Relaxed point defects in Sc3AlSi2 (Cmcm)

Each is one defect in a periodic cell, named by the atoms that it adds and removes. Nearby atoms may have rearranged, and its site needn't be the most stable one. Unless it was free, the lattice is the bulk crystal's, which may come from another functional.

One Sc vacancy (Al10Sc29Si20), relaxed in r2SCAN:
59
Lattice="0 -10.0729 0 -10.0488 5.0364 0 0 0 -11.2951" pbc="T T T"
Sc -2.005 -3.598 -10.457
Sc -8.044 1.438 -10.457
Si -8.022 -5.836 -10.355
Si 0 -5.766 -10.351
Sc -6.029 -3.612 -10.445
Si -2.027 -0.8 -10.355
Sc -4.02 1.425 -10.445
Si -3.997 -5.815 -10.341
Si -6.052 -0.778 -10.341
Al -1.792 -9.163 -8.576
Al -8.257 -4.126 -8.576
Sc -6.05 -6.323 -8.475
Al 0 -4.155 -8.456
Al -4.023 -4.136 -8.475
Sc 0 -1.358 -8.454
Sc -3.998 -1.286 -8.475
Al -6.026 0.9 -8.475
Sc -2.007 -6.316 -8.45
Sc -8.042 -1.28 -8.45
Si -8.053 -5.765 -6.606
Si -4.022 -5.789 -6.601
Si 0 -5.793 -6.58
Sc -6.077 -3.59 -6.555
Si -6.026 -0.752 -6.601
Si -1.996 -0.729 -6.606
Sc -3.972 1.447 -6.555
Sc -2.012 -3.582 -6.474
Sc -8.036 1.454 -6.474
Sc 0 -8.62 -6.398
Sc -6.024 -6.483 -4.829
Sc -2.02 -6.47 -4.8
Sc -8.029 -1.434 -4.8
Sc -4.025 -1.447 -4.829
Sc 0 -1.449 -4.795
Si -8.023 -4.283 -4.691
Si -4.043 -4.279 -4.708
Si 0 -4.266 -4.691
Si -6.006 0.758 -4.708
Si -2.026 0.754 -4.691
Sc 0 -8.781 -2.843
Al -8.02 -5.935 -2.81
Al -4.02 -5.937 -2.817
Al 0 -5.93 -2.815
Sc -6.031 -3.745 -2.792
Sc -2.019 -3.738 -2.828
Al -6.029 -0.901 -2.817
Al -2.028 -0.899 -2.81
Sc -8.03 1.298 -2.828
Sc -4.017 1.292 -2.792
Si -8.066 -4.317 -0.915
Si -4.017 -4.297 -0.935
Si 0 -4.275 -0.942
Si -6.032 0.739 -0.935
Si -1.982 0.719 -0.915
Sc -6.022 -6.498 -0.822
Sc -1.98 -6.515 -0.826
Sc -8.069 -1.479 -0.826
Sc -4.027 -1.461 -0.822
Sc 0 -1.4 -0.827

One Al vacancy (Al9Sc30Si20, net moment 0.9 μB), relaxed in r2SCAN:
59
Lattice="0 -10.0729 0 -10.0488 5.0364 0 0 0 -11.2951" pbc="T T T"
Sc 0 -8.616 -10.465
Si 0 -5.759 -10.36
Sc -6.026 -3.597 -10.442
Sc -1.969 -3.593 -10.446
Sc -8.08 1.444 -10.446
Sc -4.023 1.439 -10.442
Si -8.053 -5.801 -10.344
Si -4.009 -5.804 -10.338
Si -6.04 -0.767 -10.338
Si -1.996 -0.765 -10.344
Sc -6.036 -6.337 -8.471
Sc -1.934 -6.287 -8.471
Al -8.054 -4.126 -8.471
Al -3.979 -4.137 -8.471
Sc -8.115 -1.251 -8.471
Sc -4.013 -1.3 -8.471
Sc 0 -1.326 -8.471
Al -6.07 0.9 -8.471
Al -1.995 0.91 -8.471
Si -8.053 -5.801 -6.599
Si -4.009 -5.804 -6.604
Si 0 -5.759 -6.582
Si -6.04 -0.767 -6.604
Si -1.996 -0.765 -6.599
Sc 0 -8.616 -6.478
Sc -6.026 -3.597 -6.501
Sc -1.969 -3.593 -6.497
Sc -8.08 1.444 -6.497
Sc -4.023 1.439 -6.501
Sc -6.026 -6.484 -4.823
Sc -1.999 -6.479 -4.818
Sc -8.049 -1.442 -4.818
Sc -4.023 -1.448 -4.823
Sc 0 -1.44 -4.792
Si -8.034 -4.28 -4.705
Si -4.011 -4.285 -4.714
Si 0 -4.274 -4.689
Si -6.038 0.752 -4.714
Si -2.015 0.757 -4.705
Sc 0 -8.784 -2.824
Al -8.025 -5.931 -2.824
Al -4.014 -5.931 -2.824
Al 0 -5.924 -2.824
Sc -6.019 -3.737 -2.824
Sc -2.015 -3.732 -2.824
Al -6.035 -0.895 -2.824
Al -2.024 -0.895 -2.824
Sc -8.034 1.305 -2.824
Sc -4.03 1.299 -2.824
Si 0 -4.274 -0.959
Si -8.034 -4.28 -0.943
Si -4.011 -4.285 -0.934
Sc 0 -1.44 -0.855
Si -6.038 0.752 -0.934
Si -2.015 0.757 -0.943
Sc -6.026 -6.484 -0.825
Sc -1.999 -6.479 -0.829
Sc -8.049 -1.442 -0.829
Sc -4.023 -1.448 -0.825

One Si vacancy (Al10Sc30Si19, net moment 0.6 μB), relaxed in r2SCAN:
59
Lattice="0 -10.0729 0 -10.0488 5.0364 0 0 0 -11.2951" pbc="T T T"
Sc -6.037 -3.582 -10.457
Sc -2.023 -3.559 -10.466
Sc -8.026 1.477 -10.466
Sc -4.012 1.455 -10.457
Sc 0 -8.702 -10.45
Si -8.034 -5.798 -10.354
Si -3.982 -5.793 -10.351
Si -6.067 -0.757 -10.351
Si -2.014 -0.761 -10.354
Al 0 -4.243 -8.559
Sc -6.019 -6.339 -8.478
Al -8.048 -4.152 -8.471
Al -4.027 -4.136 -8.473
Sc -4.029 -1.303 -8.478
Sc 0 -1.349 -8.465
Al -6.022 0.9 -8.473
Al -2.001 0.885 -8.471
Sc -2.038 -6.364 -8.421
Sc -8.011 -1.328 -8.421
Si -8.035 -5.805 -6.594
Si -4.024 -5.789 -6.587
Si 0 -5.812 -6.605
Si -6.025 -0.753 -6.587
Si -2.014 -0.768 -6.594
Sc 0 -8.64 -6.488
Sc -6.031 -3.591 -6.484
Sc -1.992 -3.6 -6.512
Sc -8.057 1.436 -6.512
Sc -4.018 1.446 -6.484
Sc -6.024 -6.478 -4.799
Sc -2.004 -6.483 -4.808
Sc -8.045 -1.446 -4.808
Sc -4.024 -1.442 -4.799
Sc 0 -1.442 -4.823
Si -8.037 -4.281 -4.704
Si -4.007 -4.271 -4.698
Si 0 -4.297 -4.718
Si -6.042 0.766 -4.698
Si -2.012 0.756 -4.704
Sc 0 -8.77 -2.816
Al -8.032 -5.923 -2.825
Al -3.998 -5.926 -2.82
Al 0 -5.924 -2.819
Sc -6.03 -3.732 -2.822
Sc -1.985 -3.727 -2.813
Al -6.05 -0.889 -2.82
Al -2.016 -0.887 -2.825
Sc -8.064 1.309 -2.813
Sc -4.019 1.305 -2.822
Si -8.041 -4.271 -0.949
Si -4.019 -4.269 -0.947
Si 0 -4.283 -0.927
Sc 0 -1.459 -0.861
Si -6.03 0.768 -0.947
Si -2.008 0.765 -0.949
Sc -6.015 -6.474 -0.849
Sc -1.963 -6.469 -0.827
Sc -8.086 -1.432 -0.827
Sc -4.034 -1.438 -0.849
